Relaxed structures from a DFT study of the aqueous cleavage of the Si-N bond of Si(OSi(OH)3)(OH)2-NHSiH3 (a cluster model of nitride with silica on it) by OH⁻; 3 further explicit waters

They can include metastable forms and fragments. Learned potentials proposed many of the starting structures.

The reactants' complex (16 H, 1 N, 10 O and 3 Si atoms, charge -1, singlet), relaxed in B3LYP-D4 in a continuum of water:
30
pbc="F F F"
O 2.898 0.893 -0.191
Si 2.023 0.17 -1.362
O 2.179 -1.46 -1.372
O 2.679 0.745 -2.749
O 0.449 0.573 -1.247
Si -0.871 0.484 -0.239
O -0.467 -0.256 1.124
O -2.081 -0.326 -1.018
N -1.342 2.133 -0.105
Si -0.506 3.513 -0.722
O 1.682 0.79 2.203
O 0.561 -2.579 0.507
O -2.378 -1.46 2.54
O -1.851 -3.072 -0.733
H 2.506 0.906 0.725
H 1.649 -1.962 -0.699
H 2.402 0.348 -3.587
H 1.457 1.665 2.553
H -2.066 -1.309 -0.927
H -2.187 2.331 0.43
H -0.43 3.523 -2.207
H -1.248 4.723 -0.283
H 0.89 3.608 -0.22
H 0.812 0.406 1.862
H 0.191 -1.706 0.864
H 0.948 -3.047 1.261
H -1.672 -0.997 2.003
H -2.738 -2.128 1.939
H -2.496 -3.435 -0.106
H -0.993 -3.074 -0.246

The products' complex (16 H, 1 N, 10 O and 3 Si atoms, charge -1, singlet), relaxed in B3LYP-D4 in a continuum of water:
30
pbc="F F F"
O 2.068 -0.837 2.186
Si 0.717 0.013 1.735
O 0.885 1.509 2.421
O -0.652 -0.654 2.176
O 0.82 0.211 0.095
Si 0.595 -0.465 -1.37
O 1.599 -1.736 -1.601
O 1.002 0.592 -2.545
N -0.511 2.906 -2.449
Si -0.738 3.408 -0.789
O -0.967 -0.932 -1.521
O -2.622 -0.361 0.506
O -0.769 -3.221 1.563
O 1.776 -3.198 0.693
H 2.147 -1.715 1.754
H 1.661 2.03 2.167
H -1.893 -0.42 1.21
H 1.702 -2.354 -0.836
H 0.462 1.437 -2.557
H 0.016 3.563 -3.031
H -1.446 4.71 -0.651
H -1.537 2.365 -0.111
H 0.601 3.539 -0.169
H -1.37 2.672 -2.953
H -2.87 0.575 0.476
H -1.612 -0.7 -0.797
H -1.391 -3.284 0.823
H -0.763 -2.244 1.818
H 0.841 -3.367 0.992
H 2.247 -4.041 0.764

An intermediate (16 H, 1 N, 10 O and 3 Si atoms, charge -1, singlet), relaxed in B3LYP-D4 in a continuum of water:
30
pbc="F F F"
O 0.456 3.77 0.531
Si 0.914 2.503 -0.42
O 0.397 2.896 -1.934
O 2.551 2.451 -0.334
O 0.251 1.106 0.015
Si -0.572 -0.294 -0.672
O -1.123 0.673 -1.966
O 0.927 -1.081 -0.83
N -1.501 -0.416 0.818
Si -1.717 0.906 1.919
O -0.764 -4.014 0.11
O 3.394 -0.041 -0.944
O -1.341 -1.757 -1.365
O 0.038 -2.359 2.317
H 0.829 3.816 1.423
H -0.235 2.202 -2.241
H 2.953 1.576 -0.578
H -1.565 0.174 -2.666
H 0.856 -1.965 -1.218
H -2.26 -1.097 0.817
H -0.524 1.182 2.755
H -2.153 2.176 1.286
H -2.81 0.494 2.848
H -0.44 -3.587 0.929
H 2.492 -0.461 -0.925
H 3.693 -0.126 -1.862
H -2.305 -1.707 -1.428
H -1.002 -3.243 -0.461
H 0.981 -2.147 2.245
H -0.419 -1.629 1.83

An intermediate (16 H, 1 N, 10 O and 3 Si atoms, charge -1, singlet), relaxed in B3LYP-D4 in a continuum of water:
30
pbc="F F F"
O 1.476 1.241 2.586
Si 1.221 0.788 1.011
O 0.517 2.11 0.289
O 2.577 0.324 0.331
O 0.092 -0.409 1.046
Si -0.986 -1.259 0.131
O -2.32 -1.948 0.869
O -0.128 -2.73 0.022
N -2.207 0.463 0.221
Si -2.891 0.864 1.82
O 2.615 -2.244 -0.249
O -1.006 -0.904 -1.521
O 0.194 1.487 -2.379
O 2.863 0.786 -2.236
H 0.689 1.448 3.111
H 0.388 2.025 -0.687
H 2.624 -1.259 -0.027
H -2.182 -2.884 1.077
H 0.842 -2.611 -0.095
H -2.954 0.342 -0.471
H -1.965 0.431 2.883
H -4.2 0.191 1.94
H -3.076 2.333 1.903
H 2.89 -2.295 -1.176
H -0.266 0.642 -2.176
H -0.572 -1.598 -2.041
H 1.145 1.238 -2.471
H -1.628 1.234 -0.126
H 2.796 0.643 -1.237
H 3.45 1.549 -2.347
